Relaxed structures: TiNi6Sb

In TiNi6Sb, every Sb atom was replaced by P, As or Bi. Each began in the structure of TiNi6Sb, and the atoms and the lattice relaxed within its symmetry.

TiNi6Sb (P4/mmm), relaxed in PBEsol (VASP):
{"group": "P4/mmm", "cell": {"a": 3.629, "c": 7.201}, "sites": [["Ni", "1c", 0.5, 0.5, 0], ["Ni", "1d", 0.5, 0.5, 0.5], ["Ni", "4i", 0, 0.5, 0.2397], ["Sb", "1b", 0, 0, 0.5], ["Ti", "1a", 0, 0, 0]]}

TiNi6Sb (P4/mmm), relaxed in SG4 (VASP):
{"group": "P4/mmm", "cell": {"a": 3.631, "c": 7.205}, "sites": [["Ni", "1c", 0.5, 0.5, 0], ["Ni", "1d", 0.5, 0.5, 0.5], ["Ni", "4i", 0, 0.5, 0.2402], ["Sb", "1b", 0, 0, 0.5], ["Ti", "1a", 0, 0, 0]]}

TiNi6P (P4/mmm), relaxed in PBEsol (VASP):
{"group": "P4/mmm", "cell": {"a": 3.509, "c": 6.974}, "sites": [["Ni", "1c", 0.5, 0.5, 0], ["Ni", "1d", 0.5, 0.5, 0.5], ["Ni", "4i", 0, 0.5, 0.2596], ["P", "1b", 0, 0, 0.5], ["Ti", "1a", 0, 0, 0]]}

TiNi6P (P4/mmm), relaxed in SG4 (VASP):
{"group": "P4/mmm", "cell": {"a": 3.512, "c": 6.978}, "sites": [["Ni", "1c", 0.5, 0.5, 0], ["Ni", "1d", 0.5, 0.5, 0.5], ["Ni", "4i", 0, 0.5, 0.26], ["P", "1b", 0, 0, 0.5], ["Ti", "1a", 0, 0, 0]]}

TiNi6As (P4/mmm), relaxed in PBEsol (VASP):
{"group": "P4/mmm", "cell": {"a": 3.546, "c": 7.1}, "sites": [["As", "1b", 0, 0, 0.5], ["Ni", "1c", 0.5, 0.5, 0], ["Ni", "1d", 0.5, 0.5, 0.5], ["Ni", "4i", 0, 0.5, 0.2507], ["Ti", "1a", 0, 0, 0]]}

TiNi6As (P4/mmm), relaxed in SG4 (VASP):
{"group": "P4/mmm", "cell": {"a": 3.549, "c": 7.103}, "sites": [["As", "1b", 0, 0, 0.5], ["Ni", "1c", 0.5, 0.5, 0], ["Ni", "1d", 0.5, 0.5, 0.5], ["Ni", "4i", 0, 0.5, 0.2512], ["Ti", "1a", 0, 0, 0]]}

TiNi6Bi (P4/mmm), relaxed in PBEsol (VASP):
{"group": "P4/mmm", "cell": {"a": 3.675, "c": 7.308}, "sites": [["Bi", "1b", 0, 0, 0.5], ["Ni", "1c", 0.5, 0.5, 0], ["Ni", "1d", 0.5, 0.5, 0.5], ["Ni", "4i", 0, 0.5, 0.2312], ["Ti", "1a", 0, 0, 0]]}

TiNi6Bi (P4/mmm), relaxed in SG4 (VASP):
{"group": "P4/mmm", "cell": {"a": 3.677, "c": 7.31}, "sites": [["Bi", "1b", 0, 0, 0.5], ["Ni", "1c", 0.5, 0.5, 0], ["Ni", "1d", 0.5, 0.5, 0.5], ["Ni", "4i", 0, 0.5, 0.2319], ["Ti", "1a", 0, 0, 0]]}

TiNi6As (P4/mmm), held on the lattice of TiNi6Sb, relaxed in r2SCAN (VASP):
{"group": "P4/mmm", "cell": {"a": 3.645, "c": 7.225}, "sites": [["As", "1b", 0, 0, 0.5], ["Ni", "1c", 0.5, 0.5, 0], ["Ni", "1d", 0.5, 0.5, 0.5], ["Ni", "4i", 0, 0.5, 0.2505], ["Ti", "1a", 0, 0, 0]]}

TiNi6As (P4/mmm), held on the lattice of TiNi6Sb, relaxed in PBEsol (VASP):
{"group": "P4/mmm", "cell": {"a": 3.629, "c": 7.201}, "sites": [["As", "1b", 0, 0, 0.5], ["Ni", "1c", 0.5, 0.5, 0], ["Ni", "1d", 0.5, 0.5, 0.5], ["Ni", "4i", 0, 0.5, 0.25], ["Ti", "1a", 0, 0, 0]]}

TiNi6As (P4/mmm), held on the lattice of TiNi6Sb, relaxed in SG4 (VASP):
{"group": "P4/mmm", "cell": {"a": 3.631, "c": 7.205}, "sites": [["As", "1b", 0, 0, 0.5], ["Ni", "1c", 0.5, 0.5, 0], ["Ni", "1d", 0.5, 0.5, 0.5], ["Ni", "4i", 0, 0.5, 0.2508], ["Ti", "1a", 0, 0, 0]]}
